Relaxed surfaces of Ti3VGa2N2 (P3m1)

Miller indices refer to the conventional cell with roughly a = 3.0 Å, c = 13.2 Å. A slab's termination, or an adsorbate's site, needn't be the most stable one. Unless it was free, the lattice is the bulk crystal's, which may come from another functional.

A (0001) slab with H added as an adsorbate (Ga8HN8Ti12V4, net moment 0.5 μB), relaxed in r2SCAN with the first 20 atoms held:
33
Lattice="-5.9419 0 0 -2.9709 -5.1592 0 0 0 25.6789" pbc="T T F"
Ga -5.942 -3.443 6.084
Ga -2.971 -3.443 6.084
Ga -4.456 -0.863 6.084
Ga -1.485 -0.863 6.084
Ti -7.427 -2.581 8.255
Ti -4.456 -2.581 8.255
Ti -5.942 -0.001 8.255
Ti -2.971 -0.001 8.255
N -7.427 -4.3 9.428
N -4.456 -4.3 9.428
N -5.942 -1.721 9.428
N -2.971 -1.721 9.428
Ti -5.942 -3.441 10.596
Ti -2.971 -3.441 10.596
Ti -4.456 -0.861 10.596
Ti -1.485 -0.861 10.596
Ga -5.942 -5.158 12.765
Ga -2.971 -5.158 12.765
Ga -4.456 -2.578 12.765
Ga -1.485 -2.578 12.765
V -2.971 -3.458 14.839
V -5.942 -3.445 14.852
V -4.462 -0.873 14.86
V -1.48 -0.873 14.86
N -7.426 -4.303 15.941
N -4.458 -4.303 15.941
N -5.942 -1.729 15.924
N -2.971 -1.724 15.929
Ti -4.45 -2.583 17.034
Ti -1.491 -2.583 17.034
Ti -5.942 -0.01 17.042
Ti -2.971 -0.014 17.039
H -2.971 -3.456 18.027
